Relaxed structures: amorphous SiO2/HfO2 with an oxide layer of 75% W and 25% Ti

Each slab has the added oxide between SiO2 below and HfO2 above. Learned potentials melted, quenched and relaxed it. DFT then relaxed only its middle, for up to 12 steps.

A slab (Hf24O118Si24Ti2W6), relaxed in r2SCAN:
174
Lattice="10.5 0 0 0 10.5 0 0 0 30" pbc="T T F"
O 0.204 5.249 5.088
O 2.096 7.242 5.222
O 9.776 2.42 5.343
O 10 7.893 5.444
O 7.37 8.236 5.427
O 7.091 1.838 5.489
O 4.869 7.239 5.558
O 8.949 10.359 5.552
Si 0.604 6.722 5.709
Si 10.411 3.842 5.925
Si 8.625 1.405 5.975
Si 8.78 8.806 6.025
O 4.255 3.054 6.093
Si 3.409 7.758 6.066
O 3.461 9.398 6.091
Si 6.324 7.329 6.279
Si 5.748 2.313 6.376
O 1.421 3.504 6.508
O 7.015 5.874 6.468
O 9.135 4.276 6.838
O 5.224 0.851 6.897
Si 2.862 2.906 7.015
Si 3.783 0.12 7.122
O 2.651 1.291 7.084
O 6.499 3.457 7.248
Si 7.624 4.631 7.292
O 0.657 6.54 7.326
O 3.221 7.095 7.544
O 8.755 1.414 7.618
O 6.136 8.044 7.743
O 8.639 8.682 7.674
Si 1.826 6.92 8.368
O 3.176 3.6 8.473
Si 7.291 8.768 8.633
O 3.758 9.966 8.583
O 7.843 4.937 8.856
O 7.026 10.352 8.881
O 1.608 8.366 9.036
Si 8.217 1.011 9.06
O 0.05 3.835 9.372
O 1.905 5.722 9.445
Si 1.748 4.101 9.458
Si 2.508 9.605 9.588
O 1.499 0.378 9.747
O 8.048 2.473 9.744
Si 8.854 3.926 9.83
O 9.366 0.29 9.912
O 7.635 8.091 10.061
Si 0.22 0.227 10.741
O 2.219 3.453 10.846
O 5.625 9.444 10.975
O 2.938 9.154 11.118
O 3.789 1.267 11.338
O 0.267 9.213 11.327
O 8.801 4.286 11.395
Si 7.001 8.696 11.404
Si 3.281 2.72 11.83
O 0.264 1.294 11.965
Ti 4.367 10.13 12.03
O 4.481 3.745 12.18
O 7.909 9.861 12.164
O 6.702 7.53 12.456
Ti 1.319 8.477 12.57
O 1.39 6.567 12.825
O 5.806 0.742 12.874
O 8.19 2.188 12.899
Si 8.529 4.059 13.058
O 6.875 4.408 13.094
Si 0.796 2.183 13.231
O 2.383 2.423 13.152
O 10.447 3.57 13.319
O 4.488 8.744 13.334
W 7.506 0.65 13.438
Si 5.311 4.479 13.363
O 4.832 6.048 13.513
O 9.246 5.535 13.573
Si 5.502 7.503 13.551
O 1.894 9.803 13.689
O 10.363 8.483 13.759
W 0.547 5.524 14.066
O 8.905 10.477 14.541
O 0.574 1.37 14.623
O 2.082 4.573 14.742
W 0.253 10.007 14.739
O 4.756 3.819 14.772
O 8.369 3.579 14.863
O 6.251 7.806 14.992
O 6.555 0.323 15.144
O 0.382 6.488 15.445
W 3.425 4.22 16.052
W 6.34 9.281 16.101
O 0.543 9.535 16.339
W 8.579 3.637 16.631
O 10.423 3.946 16.582
O 3.188 2.717 16.874
O 4.861 9.419 16.915
O 4.443 5.325 17.029
O 7.891 2.116 17.232
O 7.772 5.096 17.195
O 7.695 9.016 17.203
O 2.07 5.2 17.278
Si 0.653 4.655 17.884
O 10.343 5.865 18.606
O 1.223 3.485 18.909
O 9.212 3.604 18.874
Hf 3.42 5.851 18.881
O 4.498 7.553 18.896
O 1.616 0.213 19.129
O 4.063 0.339 19.115
O 6.771 0.279 19.126
O 9.292 0.29 19.097
O 3.846 3.813 19.231
O 7.305 7.21 19.213
O 1.98 7.301 19.162
O 6.75 3.725 19.287
Hf 8.057 9.159 19.296
Hf 8.052 1.935 19.442
Hf 2.884 2.01 19.408
Hf 8.082 5.327 19.407
Hf 3.005 9.089 19.518
O 9.737 8.647 20.306
Hf 0.242 0.163 20.543
Hf 0.467 6.984 20.524
Hf 5.688 7.321 20.602
Hf 5.45 0.323 20.658
Hf 0.159 3.698 20.684
Hf 5.337 3.822 20.678
O 4.409 5.715 20.671
O 4.299 2.031 20.911
O 9.571 1.986 20.871
O 9.499 5.438 20.888
O 1.619 2.017 21.031
O 1.608 5.349 21.036
O 4.396 9.019 20.952
O 6.953 9.057 21.042
O 6.846 1.937 21.113
O 6.847 5.501 21.092
O 1.648 8.991 21.079
O 0.487 0.225 22.739
O 5.736 0.224 22.74
O 0.487 3.723 22.736
O 5.736 3.724 22.742
O 0.485 7.23 22.738
O 5.736 7.223 22.738
O 3.015 0.228 22.933
O 8.265 0.222 22.939
O 3.015 3.727 22.935
O 8.263 3.721 22.935
O 3.014 7.229 22.931
O 8.264 7.225 22.937
Hf 1.901 1.977 23.222
Hf 7.149 1.971 23.225
Hf 1.9 5.479 23.219
Hf 7.15 5.473 23.224
Hf 1.897 8.979 23.22
Hf 7.15 8.974 23.225
Hf 4.484 0.225 24.325
Hf 9.737 0.223 24.327
Hf 4.486 3.726 24.326
Hf 9.737 3.723 24.322
Hf 4.484 7.227 24.322
Hf 9.736 7.226 24.325
O 0.532 1.977 24.695
O 5.781 1.974 24.699
O 0.533 5.478 24.692
O 3.34 5.479 24.746
O 5.782 5.478 24.698
O 8.592 5.473 24.747
O 0.528 8.979 24.694
O 3.333 8.978 24.75
O 5.775 8.974 24.692
O 3.339 1.978 24.751
O 8.59 1.974 24.752
O 8.585 8.974 24.758

A slab (Hf24O118Si24Ti2W6), relaxed in r2SCAN:
174
Lattice="10.5 0 0 0 10.5 0 0 0 30" pbc="T T F"
O 7.592 0.254 5.089
O 5.003 0.852 5.08
O 8.409 8.034 5.094
O 10.147 10.115 5.315
O 2.281 0.068 5.366
O 4.732 4.597 5.529
O 7.334 5.437 5.466
O 6.743 2.852 5.635
Si 8.635 9.6 5.617
Si 6.46 1.243 5.749
O 3.147 2.494 5.832
O 2.041 4.934 5.803
Si 3.574 0.929 5.878
O 9.927 5.965 5.899
Si 8.407 6.592 5.925
Si 6.264 4.363 6.084
Si 3.355 4.049 6.218
Si 0.918 10.482 6.264
Si 0.693 5.272 6.67
O 0.814 1.424 6.986
O 8.428 9.501 7.226
O 6.341 0.931 7.342
O 0.218 3.897 7.335
O 3.861 0.274 7.353
O 7.872 6.981 7.417
O 5.873 8.886 7.533
O 0.94 9.397 7.468
O 6.105 4.55 7.716
O 3.555 4.084 7.843
O 1.153 6.205 7.898
Si 7.405 8.448 7.921
Si 5.293 10.36 7.994
Si 0.314 2.493 8.076
O 9.287 2.164 8.469
Si 4.897 4.13 8.757
Si 0.56 9.463 9.051
O 1.218 2.518 9.442
Si 1.031 6.636 9.411
O 5.359 2.778 9.499
O 0.168 7.982 9.533
O 7.535 8.33 9.535
O 9.785 10.359 9.49
O 5.223 10.414 9.583
Si 9.067 1.276 9.803
O 1.902 9.946 9.82
O 2.539 6.926 9.909
O 4.519 5.114 9.989
O 7.513 1.379 10.121
O 5.113 7.569 10.162
O 0.262 5.518 10.268
Si 3.961 6.517 10.547
Si 6.383 2.394 10.701
Si 6.588 7.875 10.771
Si 0.885 2.331 11.047
O 9.824 1.894 11.098
Si 5.308 10.373 11.204
O 6.962 3.78 11.325
Si 2.277 10.182 11.379
O 7.117 6.524 11.539
O 1.815 1.195 11.707
O 5.634 1.382 11.731
O 6.375 9.225 11.668
O 3.836 9.987 11.721
Si 0.184 5.086 11.823
O 1.004 3.691 11.911
O 3.652 6.607 12.146
Si 7.529 5.064 12.164
O 9.138 4.948 12.254
O 1.589 8.996 12.258
O 0.894 6.207 12.751
Ti 2.214 7.425 12.918
O 4.505 3.669 13.695
O 7.005 4.898 13.706
O 5.03 8.136 14.195
O 1.966 2.04 14.357
O 2.607 7.681 14.699
W 5.734 3.968 14.816
O 6.673 2.45 15.056
O 8.383 10.206 15.072
O 0.169 8.588 15.32
O 10.143 3.05 15.381
O 5.395 5.865 15.593
W 4.395 7.517 15.645
O 0.342 5.847 15.78
W 1.243 2.252 15.865
O 8.197 6.565 16.104
Hf 9.322 4.682 16.194
W 9.624 9.784 16.157
Ti 1.287 7.228 16.267
O 0.329 0.676 16.459
O 4.855 3.518 16.501
O 3.06 6.373 16.605
O 2.861 1.187 16.747
O 1.974 3.677 16.713
O 7.26 4.4 16.695
O 3.702 9.066 16.663
O 5.885 7.865 16.886
Hf 6.649 2.235 17.197
W 6.813 6.293 17.201
O 5.359 0.76 17.604
O 8.903 8.92 17.557
O 8.372 1.256 17.732
Hf 3.549 4.563 17.707
W 3.698 0.004 17.756
O 0.767 7.753 17.873
O 9.706 4.254 17.989
O 5.271 5.662 18.378
O 7.732 6.61 18.731
O 2.204 10.263 18.799
O 6.553 3.039 18.92
O 3.554 3.178 19.077
Si 8.712 0.695 19.239
O 2.795 5.936 19.268
Hf 9.91 8.286 19.343
O 10.021 10.316 19.522
O 0.848 2.365 19.614
O 4.468 9.759 19.607
O 7.51 10.146 19.615
Hf 10 3.767 19.864
O 10.094 6.192 19.979
O 8.66 2.003 20.288
Hf 4.657 6.134 20.35
O 1.042 8.319 20.557
Hf 2.615 9.63 20.646
Hf 2.416 2.877 20.657
O 6.088 7.585 20.719
Hf 6.796 2.938 20.83
Hf 1.557 6.293 20.794
Hf 7.81 6.318 20.781
Hf 6.136 9.752 20.847
O 6.144 4.914 20.893
O 0.971 4.385 21.092
O 5.96 1.181 21.244
O 8.552 4.4 21.236
O 3.448 7.787 21.23
O 8.73 8.042 21.208
O 3.078 1.018 21.266
O 3.501 4.688 21.329
O 2.189 2.773 22.876
O 7.438 2.777 22.887
O 2.186 6.277 22.88
O 7.434 6.279 22.893
O 2.185 9.768 22.876
O 7.432 9.772 22.889
O 4.718 2.773 23.077
O 9.965 2.775 23.081
O 4.716 6.273 23.074
O 9.963 6.274 23.081
O 4.714 9.77 23.082
O 9.961 9.77 23.085
Hf 3.604 1.021 23.359
Hf 8.853 1.022 23.371
Hf 3.602 4.522 23.359
Hf 8.85 4.523 23.374
Hf 3.599 8.021 23.362
Hf 8.847 8.023 23.375
Hf 0.943 2.771 24.464
Hf 6.188 2.771 24.471
Hf 0.937 6.271 24.467
Hf 6.182 6.272 24.474
Hf 0.941 9.768 24.466
Hf 6.186 9.77 24.474
O 2.236 1.019 24.83
O 7.483 1.024 24.842
O 2.236 4.518 24.833
O 7.482 4.519 24.848
O 2.236 8.024 24.84
O 5.041 1.023 24.893
O 10.296 1.022 24.893
O 5.039 4.524 24.89
O 10.295 4.525 24.895
O 5.039 8.018 24.893
O 7.482 8.026 24.854
O 10.293 8.019 24.898

A slab (Hf24O118Si24Ti2W6), relaxed in r2SCAN:
174
Lattice="10.5 0 0 0 10.5 0 0 0 30" pbc="T T F"
O 1.678 7.81 5.032
O 2.26 10.498 5.265
O 1.025 2.388 5.474
O 1.518 5.007 5.53
O 9.948 6.637 5.497
O 4.038 8.484 5.684
O 7.526 5.428 5.803
Si 1.042 6.544 5.813
Si 2.509 8.99 5.79
Si 2.102 1.363 6.14
O 3.497 2.172 6.13
O 5.747 3.474 6.204
Si 0.705 3.779 6.249
O 9.637 4.157 6.223
O 5.216 6.1 6.165
O 5.687 0.768 6.29
Si 9.001 5.64 6.351
Si 4.978 2.168 6.744
Si 6.244 4.941 6.65
Si 4.938 7.596 6.692
O 6.199 8.6 6.964
O 2.074 9.091 7.342
O 1.365 6.654 7.412
Si 6.011 10.142 7.431
O 1.629 1.094 7.688
O 8.922 6.267 7.843
O 0.963 3.523 7.851
O 7.383 0.137 8.099
O 9.574 1.588 8.148
O 4.189 7.248 8.06
O 6.573 4.87 8.257
Si 1.471 7.997 8.338
O 4.911 2.234 8.387
Si 0.591 2.062 8.492
O 4.709 10.22 8.457
O 10.448 8.305 8.765
Si 8.236 1.189 8.967
Si 9.464 7.077 9.123
O 7.375 2.539 9.198
Si 4.451 1.048 9.39
Si 7.003 4.054 9.594
Si 3.816 7.174 9.615
O 2.332 7.812 9.68
O 3.119 1.825 9.898
O 8.242 7.725 9.979
O 0.663 1.821 10.102
O 10.307 6.097 10.14
O 3.774 5.692 10.269
O 8.511 0.595 10.441
O 8.289 4.632 10.369
O 4.896 8.05 10.418
O 5.833 4.189 10.691
O 5.053 0.494 10.804
Si 1.97 1.515 10.993
Si 9.401 5.357 11.274
Si 4.717 5.092 11.45
O 2.463 0.05 11.548
Si 8.316 7.96 11.596
Si 4.052 0.054 12.032
Si 8.842 0.247 11.97
Si 5.344 7.947 11.977
O 9.308 9.193 11.986
O 6.874 8.383 12.132
O 10.134 4.29 12.238
O 8.773 6.532 12.216
O 1.98 2.512 12.292
O 5.243 6.363 12.34
O 4.083 4.022 12.458
O 9.948 1.308 12.583
O 4.455 9.134 12.681
O 7.547 0.371 12.99
O 4.161 1.318 13.049
Si 3.399 2.74 13.096
O 2.563 6.375 13.293
Ti 9.896 2.943 13.41
O 8.157 2.839 13.892
O 10.479 6.782 14.419
Ti 7.459 1.322 14.519
O 3.208 3.08 14.659
W 1.752 6.506 14.8
O 5.788 8.065 14.949
O 0.373 2.985 15.036
O 5.792 1.786 15.126
O 8.856 4.901 15.169
O 2.215 8.103 15.571
O 8.863 8.386 15.586
O 8.733 0.571 15.662
O 1.925 5.05 15.768
W 9.077 6.434 15.905
O 1.879 1.03 15.966
W 1.905 2.831 16.012
O 5.655 4.497 16.047
O 4.252 9.852 16.536
W 5.639 2.9 16.596
W 5.415 8.471 16.564
Hf 2.211 9.684 16.873
W 8.905 9.699 16.853
O 10.454 6.39 17.035
O 7.6 6.605 17.017
O 4.283 7.113 17.034
O 7.008 9.403 17.009
O 0.198 9.691 16.994
O 3.906 2.353 17.058
O 7.355 2.414 17.114
O 1.595 3.247 17.702
O 8.77 0.363 18.537
O 2.099 8.315 18.505
O 9.055 8.353 18.531
O 2.399 0.359 18.645
O 5.577 2.986 18.73
O 5.642 8.226 18.762
O 5.584 0.479 18.91
O 5.633 5.734 18.903
O 2.117 5.791 18.933
Hf 7.261 1.645 19.043
Hf 0.393 6.938 19.015
Hf 3.888 1.642 19.061
O 9.127 5.787 19.075
Hf 7.382 6.946 19.1
Hf 3.866 6.963 19.067
O 7.583 3.208 20.229
O 0.318 3.3 20.184
O 3.619 3.205 20.271
Hf 5.592 4.405 20.325
Hf 2.024 9.675 20.3
Hf 9.164 9.689 20.279
Hf 1.964 4.364 20.355
O 0.34 8.418 20.388
Hf 5.617 9.533 20.368
Hf 9.212 4.376 20.454
O 3.802 8.46 20.466
O 7.427 8.454 20.524
O 0.347 0.361 20.8
O 3.845 0.482 20.812
O 7.384 0.485 20.79
O 3.928 5.691 20.803
O 7.273 5.687 20.834
O 0.4 5.784 20.848
O 2.105 4.555 22.467
O 5.607 4.555 22.469
O 9.107 4.556 22.471
O 2.107 9.805 22.456
O 5.604 9.807 22.457
O 9.107 9.81 22.455
O 2.106 1.831 22.651
O 5.606 1.832 22.654
O 9.106 1.836 22.652
O 2.107 7.079 22.662
O 5.607 7.079 22.66
O 9.107 7.082 22.651
Hf 0.355 0.717 22.938
Hf 3.855 0.715 22.937
Hf 7.356 0.718 22.937
Hf 0.356 5.965 22.951
Hf 3.857 5.965 22.952
Hf 7.357 5.964 22.953
Hf 2.106 3.297 24.047
Hf 5.606 3.297 24.049
Hf 2.107 8.553 24.043
Hf 5.608 8.554 24.043
Hf 9.107 8.552 24.038
Hf 9.107 3.298 24.05
O 0.357 4.591 24.423
O 3.855 4.59 24.422
O 7.355 4.59 24.425
O 0.355 9.843 24.409
O 3.854 9.844 24.41
O 7.353 9.843 24.406
O 0.356 2.148 24.469
O 3.855 2.148 24.467
O 7.356 2.148 24.471
O 0.352 7.403 24.473
O 3.857 7.404 24.476
O 7.36 7.404 24.473

A slab (Hf24O118Si24Ti2W6), relaxed in r2SCAN:
174
Lattice="10.5 0 0 0 10.5 0 0 0 31" pbc="T T F"
O 0.426 2.668 5.491
O 3.056 2.138 5.613
O 5.72 2.302 5.556
O 8.345 2.953 5.643
O 6.562 4.777 6.121
Si 6.883 3.196 6.251
Si 4.426 1.811 6.404
Si 1.737 2.535 6.447
Si 9.728 3.36 6.351
O 4.343 6.039 6.446
O 10.031 4.957 6.476
O 3.531 8.483 6.524
O 1.696 6.511 6.625
O 4.562 0.267 6.78
Si 3.181 6.99 7.026
O 1.871 3.975 7.215
Si 5.746 5.693 7.17
Si 0.891 5.282 7.316
O 1.403 1.349 7.523
Si 4.098 9.515 7.647
O 6.633 6.939 7.658
O 4.299 2.592 7.827
O 6.863 2.815 7.846
O 9.836 2.84 7.906
O 9.449 0.381 8.38
Si 0.095 1.511 8.478
O 5.412 4.876 8.532
O 5.341 8.984 8.536
Si 5.512 3.273 8.646
O 3.284 7.019 8.66
O 7.892 8.933 8.708
O 2.936 9.624 8.798
O 0.522 5.616 8.855
Si 6.588 8.017 8.862
Si 8.548 10.156 9.528
Si 2.718 8.25 9.628
O 1.132 7.981 9.857
O 0.586 1.595 10.003
O 7.448 0.672 10.213
O 5.647 2.995 10.199
Si 0.53 6.51 10.169
O 6.432 7.243 10.29
O 9.502 6.432 10.69
O 9.358 9.557 10.823
O 3.503 8.382 11.019
O 8.023 4.183 11.26
O 1.492 5.906 11.333
Si 6.476 3.643 11.442
O 5.36 10.284 11.524
Si 0.746 1.476 11.59
Si 6.703 0.687 11.685
O 5.693 5.053 11.842
Si 8.825 5.496 11.833
Si 6.245 6.626 11.797
O 1.831 0.385 12.113
O 1.216 2.922 12.117
Si 4.495 9.033 12.119
O 9.869 1.083 12.341
O 6.548 2.222 12.281
Si 9.21 10.101 12.364
O 7.712 6.475 12.512
O 5.377 7.735 12.607
O 7.647 10.335 12.71
O 10.022 5.081 12.852
Si 1.074 5.639 12.866
O 9.914 9.109 13.429
O 3.682 9.689 13.354
Si 2.683 0.446 13.529
Si 1.972 3.106 13.544
O 3.213 2.034 13.571
O 2.203 4.708 13.572
O 1.017 7.011 13.731
O 0.986 2.783 14.779
O 1.791 0.338 14.875
W 10.32 7.915 14.856
O 9.561 6.343 15.463
O 8.757 8.799 15.728
O 4.573 10.363 15.712
O 0.91 8.431 16.035
O 6.741 5.094 16.052
W 1.014 1.531 16.23
O 10.076 0.66 16.471
Ti 8.464 5.614 16.799
O 4.507 3.196 17.128
W 5.256 4.84 17.116
O 6.927 10.393 17.094
O 3.986 6.046 17.154
O 6.119 8.148 17.224
W 4.946 9.622 17.196
O 0.57 3.057 17.271
W 7.953 8.941 17.331
O 2.308 1.106 17.468
O 8.232 7.07 17.737
O 3.478 8.64 17.672
O 9.297 4.601 17.972
O 1.484 5.663 18.296
O 4.952 0.34 18.584
O 9.031 9.491 18.633
Hf 3.65 2.064 18.701
O 5.997 4.928 18.665
W 0.543 4.174 18.837
Hf 2.763 7.15 18.894
O 2.046 3.23 19.235
O 1.277 8.005 20.045
O 3.942 6.154 20.117
O 4.413 3.195 20.183
O 10.159 3.166 20.187
O 3.389 0.857 20.347
O 10.464 5.546 20.311
O 7.131 0.768 20.394
O 3.751 8.754 20.408
O 7.038 8.776 20.392
O 0.207 0.345 20.457
O 7.388 5.974 20.536
O 7.311 3.571 20.613
Hf 8.779 10.117 20.667
Hf 5.621 4.816 20.77
Hf 5.435 10.073 20.756
Hf 1.954 9.952 20.853
Ti 8.861 4.795 21.038
Hf 0.252 2.079 21.949
Hf 0.463 7.064 21.853
Hf 7.286 7.423 21.926
Hf 7.155 2.129 21.96
Hf 3.596 2.276 21.973
Hf 3.758 7.309 21.975
O 5.34 1.018 22.134
O 8.928 1.05 22.144
O 9.039 8.748 22.145
O 2.114 6.181 22.201
O 5.494 6.265 22.201
O 1.932 0.9 22.297
O 1.924 3.389 22.341
O 9.07 6.201 22.286
O 5.416 3.56 22.437
O 1.924 8.719 22.421
O 5.463 8.803 22.395
O 9.049 3.554 22.455
O 0.225 2.365 24.066
O 3.727 2.365 24.062
O 7.235 2.363 24.066
O 0.224 7.617 24.055
O 3.726 7.617 24.056
O 7.23 7.612 24.057
O 0.224 10.144 24.249
O 7.228 10.14 24.247
O 0.223 4.891 24.257
O 3.724 4.89 24.259
O 7.227 4.889 24.258
O 3.729 10.143 24.252
Hf 1.972 3.776 24.548
Hf 5.475 3.778 24.549
Hf 1.975 9.029 24.536
Hf 5.477 9.027 24.539
Hf 8.976 9.023 24.535
Hf 8.975 3.772 24.552
Hf 0.225 1.108 25.645
Hf 3.728 1.112 25.644
Hf 7.228 1.105 25.645
Hf 0.224 6.364 25.641
Hf 3.723 6.365 25.642
Hf 7.226 6.362 25.644
O 1.977 2.403 26.019
O 5.475 2.404 26.019
O 8.976 2.4 26.027
O 1.972 7.657 26.008
O 5.472 7.658 26.014
O 8.976 7.655 26.014
O 1.972 5.215 26.072
O 5.475 5.218 26.071
O 8.973 5.213 26.075
O 1.976 10.462 26.064
O 5.48 10.462 26.067
O 8.974 10.457 26.065

A slab (Hf24O118Si24Ti2W6), relaxed in r2SCAN:
174
Lattice="10.5 0 0 0 10.5 0 0 0 30" pbc="T T F"
O 8.34 2.939 5.009
O 9.342 5.638 5.248
O 2.795 9.296 5.439
O 4.373 0.968 5.597
O 0.444 3.66 5.607
O 0.24 7.899 5.572
Si 9.357 4.074 5.695
O 2.63 5.498 5.713
O 7.881 7.636 5.969
O 5.598 9.187 6.019
O 5.832 3.13 6.137
Si 9.432 7.019 6.116
Si 4.148 9.952 6.144
O 2.979 3.093 6.214
Si 1.805 4.212 6.339
O 5.072 6.774 6.307
Si 1.552 8.604 6.312
Si 4.413 2.364 6.445
Si 7.42 2.819 6.417
Si 6.339 7.835 6.583
Si 3.541 6.37 6.762
O 8.438 3.956 7.093
O 2.469 7.542 7.176
O 0.802 9.751 7.175
O 7.462 1.465 7.35
O 9.897 6.681 7.656
O 3.784 10.035 7.737
O 1.189 4.68 7.796
O 4.423 2.023 8.034
O 3.766 5.393 8.036
O 6.7 7.83 8.161
Si 0.62 0.262 8.415
O 9.77 1.144 8.401
O 1.883 1.278 8.415
Si 3.447 0.871 8.598
Si 0.252 5.694 8.657
Si 8.202 1.289 8.805
O 1.139 6.805 9.408
O 7.898 2.643 9.622
Si 4.223 5.514 9.575
O 5.801 5.838 9.646
Si 6.636 7.232 9.68
O 9.853 5.041 9.83
O 0.739 9.869 9.751
O 7.928 0.057 9.876
O 3.752 0.581 10.13
O 3.871 4.075 10.217
O 3.508 6.767 10.367
O 8.024 6.821 10.447
O 5.829 8.366 10.51
Si 1.944 6.863 10.773
Si 8.967 5.622 11.086
Si 7.545 2.901 11.187
O 5.953 2.959 11.34
Si 0.797 9.693 11.342
Si 8.242 0.024 11.514
Si 4.488 3.546 11.626
O 8.149 4.327 11.634
O 1.408 8.184 11.605
Si 3.476 0.666 11.71
O 1.648 5.548 11.684
O 9.766 9.97 11.859
O 1.898 0.234 12.011
O 8.133 1.59 11.987
Si 5.665 8.898 12.03
O 3.648 2.237 12.149
O 7.136 9.606 12.3
O 4.519 10.042 12.283
O 9.803 6.165 12.392
O 4.486 4.924 12.507
O 5.249 7.577 12.928
Ti 0.958 5.989 13.3
Si 4.321 6.293 13.392
O 2.779 6.661 13.642
O 6.059 3.472 14.017
O 0.303 1.823 14.36
O 0.813 4.485 14.447
O 3.21 0.957 14.478
O 1.245 9.469 14.472
O 8.767 3.65 14.913
O 4.922 5.799 14.862
W 1.614 0.715 14.982
O 0.619 7.036 15.008
W 10.322 3.401 15.517
W 5.533 4.138 15.472
O 3.839 3.305 15.586
O 8.171 7.868 15.946
W 1.247 8.307 16.064
O 6.932 5.39 16.322
O 1.652 2.263 16.43
O 6.606 2.824 16.434
O 2.819 7.904 16.742
O 1.411 10.307 16.672
O 9.45 1.672 16.914
W 7.181 7.013 17.022
O 10.256 4.219 17.149
O 5.623 7.908 17.125
O 4.412 1.383 17.366
W 3.38 2.858 17.407
O 0.051 8.222 17.384
O 4.72 4.319 17.52
Ti 7.707 2.079 17.562
Hf 0.513 1.077 18.1
O 2.374 4.016 18.536
O 8.102 6.696 18.635
Hf 4.213 8.04 18.637
O 2.393 1.572 18.7
O 6.686 1.216 18.823
O 8.072 3.358 18.821
O 8.316 9.543 18.838
O 3.095 9.666 18.946
O 3.026 6.454 19.039
O 0.075 6.272 19.223
Hf 9.91 4.366 19.264
Hf 9.735 8.231 19.283
Hf 4.461 0.741 19.392
Hf 4.41 4.92 19.429
O 0.367 10.081 19.388
O 0.217 2.483 19.523
O 4.284 2.821 19.482
O 5.552 6.659 19.509
O 5.494 9.402 19.575
Hf 2.11 2.916 20.394
Hf 7.234 10.024 20.414
Hf 6.979 2.612 20.55
O 6.046 4.474 20.614
Hf 7.217 6.192 20.565
Hf 1.669 6.317 20.569
Hf 1.943 9.611 20.624
O 0.782 4.481 20.785
O 0.596 8.075 20.845
O 8.581 4.719 20.898
O 2.954 0.978 21.012
O 5.728 1.091 21.007
O 8.382 1.161 21.011
O 3.207 4.664 21.045
O 3.179 8.048 21.016
O 8.222 8.053 20.95
O 2.002 2.831 22.663
O 7.254 2.831 22.653
O 2.004 6.33 22.665
O 7.255 6.33 22.653
O 2.002 9.833 22.664
O 7.253 9.832 22.654
O 4.528 2.826 22.859
O 9.781 2.828 22.854
O 4.529 6.326 22.857
O 9.782 6.328 22.852
O 4.528 9.826 22.859
O 9.78 9.826 22.855
Hf 8.667 1.077 23.139
Hf 8.667 4.577 23.138
Hf 3.417 8.076 23.149
Hf 8.668 8.076 23.138
Hf 3.415 1.077 23.151
Hf 3.415 4.576 23.15
Hf 0.75 2.826 24.246
Hf 6.004 2.826 24.24
Hf 0.75 6.326 24.246
Hf 6.004 6.325 24.24
Hf 0.75 9.826 24.247
Hf 6.004 9.825 24.241
O 2.045 1.08 24.623
O 7.297 1.079 24.611
O 2.044 4.577 24.622
O 7.297 4.579 24.609
O 2.045 8.079 24.62
O 7.296 8.078 24.608
O 4.858 1.076 24.672
O 10.104 1.077 24.666
O 4.857 4.576 24.671
O 10.103 4.578 24.668
O 4.857 8.075 24.671
O 10.103 8.075 24.668
